Relaxed point defects in BaAcAl6 (Pmm2)

Each is one defect in a periodic cell, named by the atoms that it adds and removes. Nearby atoms may have rearranged, and its site needn't be the most stable one. Unless it was free, the lattice is the bulk crystal's, which may come from another functional.

One interstitial H atom (Ac2Al12Ba2H), relaxed in r2SCAN with the lattice free:
17
Lattice="4.5585 0 0 0 4.6235 -0.0023 0 -0.01 19.0684" pbc="T T T"
Al 0.053 2.306 0.03
Al 2.332 4.594 0.031
Al 2.332 2.286 1.476
Ba 0.053 4.607 2.816
Al 2.332 2.306 4.174
Al 2.332 4.617 5.636
Al 0.053 2.257 5.664
Al 0.053 4.558 7.127
Ba 2.332 2.298 8.484
Al 0.053 0.059 9.852
H 0.053 1.801 9.896
Al 2.332 4.471 11.202
Ac 0.053 2.274 12.426
Al 2.332 4.58 13.773
Al 0.053 -0.008 15.038
Ac 2.332 2.283 16.43
Al 0.053 4.599 17.637
